Relaxed structures from a DFT study of the aqueous oxidation of the Ge-Si bond of Ge(GeH3)(SiH3)(OH)-SiH3 (a cluster model of SiGe) by peracetic acid; 3 further explicit waters, multistep oxidation

They can include metastable forms and fragments. Learned potentials proposed many of the starting structures.

The reactants' complex (2 C, 2 Ge, 20 H, 7 O and 2 Si atoms, singlet), relaxed in B3LYP-D4 in a continuum of water:
33
pbc="F F F"
O 0.191 -0.824 1.075
Ge -0.336 -1.352 -0.634
Si -1.359 -3.499 -0.297
Ge -1.921 0.328 -1.45
Si 1.748 -1.471 -1.825
O 1.728 1.238 1.242
O 1.898 1.554 -0.142
C 1.089 2.549 -0.568
C 1.425 2.925 -1.977
O 0.237 3.066 0.126
O 1.745 -2.746 2.3
O -1.9 -0.017 2.57
O -0.915 2.523 2.622
H 1.125 0.414 1.191
H -0.392 -4.429 0.344
H -2.549 -3.364 0.582
H -1.782 -4.064 -1.605
H -2.981 -0.363 -2.332
H -2.625 0.996 -0.254
H -1.207 1.404 -2.287
H 1.783 -2.73 -2.613
H 1.902 -0.324 -2.753
H 2.866 -1.48 -0.849
H -1.624 0.934 2.602
H 1.82 2.068 -2.537
H 0.53 3.331 -2.465
H 2.2 3.708 -1.941
H 1.417 -3.586 1.944
H 1.175 -2.062 1.875
H -0.437 2.663 1.774
H -2.678 -0.03 1.992
H -1.576 3.231 2.654
H -0.599 -0.593 1.637

The products' complex (2 C, 2 Ge, 20 H, 7 O and 2 Si atoms, singlet), relaxed in B3LYP-D4 in a continuum of water:
33
pbc="F F F"
O 0.52 0.921 -1.032
Ge -0.861 1.461 0.024
Si -1.885 3.242 -1.227
Ge -0.164 1.688 2.359
Si -3.325 -0.421 -0.856
O -1.976 -0.005 -0.004
O 1.69 -1.477 2.04
C 2.631 -0.787 1.434
C 3.82 -0.486 2.298
O 2.535 -0.408 0.264
O 0.289 -3.013 -1.841
O -0.365 -2.167 0.675
O -0.292 -0.656 -3.084
H 1.188 0.385 -0.542
H -1.093 4.474 -0.986
H -1.874 2.907 -2.672
H -3.278 3.438 -0.755
H -0.622 0.441 3.133
H -0.834 2.943 2.945
H 1.364 1.833 2.423
H -3.567 0.561 -1.944
H -3.135 -1.771 -1.437
H -4.505 -0.442 0.044
H -0.962 -1.407 0.491
H 4.625 -0.034 1.706
H 3.507 0.216 3.088
H 4.173 -1.403 2.793
H 1.24 -3.18 -1.931
H 0.122 -2.187 -2.363
H -0.104 -2.501 -0.221
H 0.886 -1.693 1.433
H 0.023 -0.029 -2.384
H 0.23 -0.445 -3.872

An intermediate (2 C, 2 Ge, 20 H, 7 O and 2 Si atoms, singlet), relaxed in B3LYP-D4 in a continuum of water:
33
pbc="F F F"
O 0.979 0.946 -0.312
Ge 1.255 -0.682 -1.243
Si 0.605 0.001 -3.454
Ge 3.691 -0.942 -1.131
Si 0.09 -2.662 -0.531
O -1.061 -1.697 0.759
O -0.238 -1.091 1.774
C -0.829 -0.107 2.451
C 0.128 0.54 3.409
O -1.989 0.236 2.277
O -1.245 2.071 -0.568
O -2.015 2.972 1.747
O -2.643 -0.054 -0.756
H -0.297 1.645 -0.426
H 1.302 1.252 -3.853
H 0.952 -1.067 -4.428
H -0.862 0.24 -3.524
H 4.147 -2.252 -1.807
H 4.409 0.236 -1.825
H 4.148 -0.976 0.344
H -1.267 -3.004 -1.058
H 0.671 -3.429 0.606
H 0.883 -3.387 -1.65
H -2.174 2.091 2.15
H 1.008 -0.087 3.597
H -0.397 0.766 4.348
H 0.456 1.492 2.96
H -1.862 1.256 -0.703
H -1.535 2.495 0.31
H -2.095 -0.637 -0.165
H -2.882 3.407 1.723
H -2.579 -0.449 -1.64
H 1.244 0.876 0.618

An intermediate (2 C, 2 Ge, 20 H, 7 O and 2 Si atoms, singlet), relaxed in B3LYP-D4 in a continuum of water:
33
pbc="F F F"
O 0.685 1.856 0.588
Ge -1.12 1.165 0.928
Si -2.343 3.077 0.138
Ge -1.093 1.056 3.376
Si -1.778 -0.883 -0.176
O 0.105 -1.079 -0.518
O 0.361 -2.282 -1.292
C 0.831 -2.037 -2.519
C 1.056 -3.31 -3.281
O 1.05 -0.919 -2.958
O 1.478 -1.67 1.77
O 2.453 0.807 2.133
O 1.378 1.586 -1.876
H 1.419 1.459 1.181
H -1.88 4.305 0.834
H -3.795 2.896 0.393
H -2.13 3.248 -1.323
H -2.542 1.023 3.901
H -0.376 2.29 3.957
H -0.365 -0.219 3.844
H -3.201 -0.441 0.268
H -1.799 -2.194 0.534
H -2.067 -0.933 -1.637
H 0.968 1.748 -0.387
H 0.427 -3.286 -4.183
H 2.109 -3.343 -3.601
H 0.817 -4.198 -2.683
H 0.959 -1.474 0.949
H 0.809 -1.796 2.461
H 2.187 -0.151 2.055
H 3.351 0.859 1.769
H 1.183 0.67 -2.19
H 0.863 2.171 -2.454

A reactant or product on its own (2 Ge, 10 H, 2 O and 2 Si atoms, singlet), relaxed in B3LYP-D4 in a continuum of water:
16
pbc="F F F"
O 0.362 0.158 2.093
Ge 0.434 0.303 0.274
Si 1.214 2.534 -0.128
Ge 1.483 -1.695 -0.68
O -1.316 0.35 -0.249
Si -2.611 -0.652 -0.131
H 0.294 -0.766 2.382
H 0.394 3.478 0.671
H 2.639 2.636 0.271
H 1.072 2.836 -1.573
H 1.177 -1.751 -2.187
H 0.916 -2.944 0.018
H 3.003 -1.615 -0.456
H -2.263 -2.026 -0.58
H -3.691 -0.114 -0.994
H -3.105 -0.731 1.269
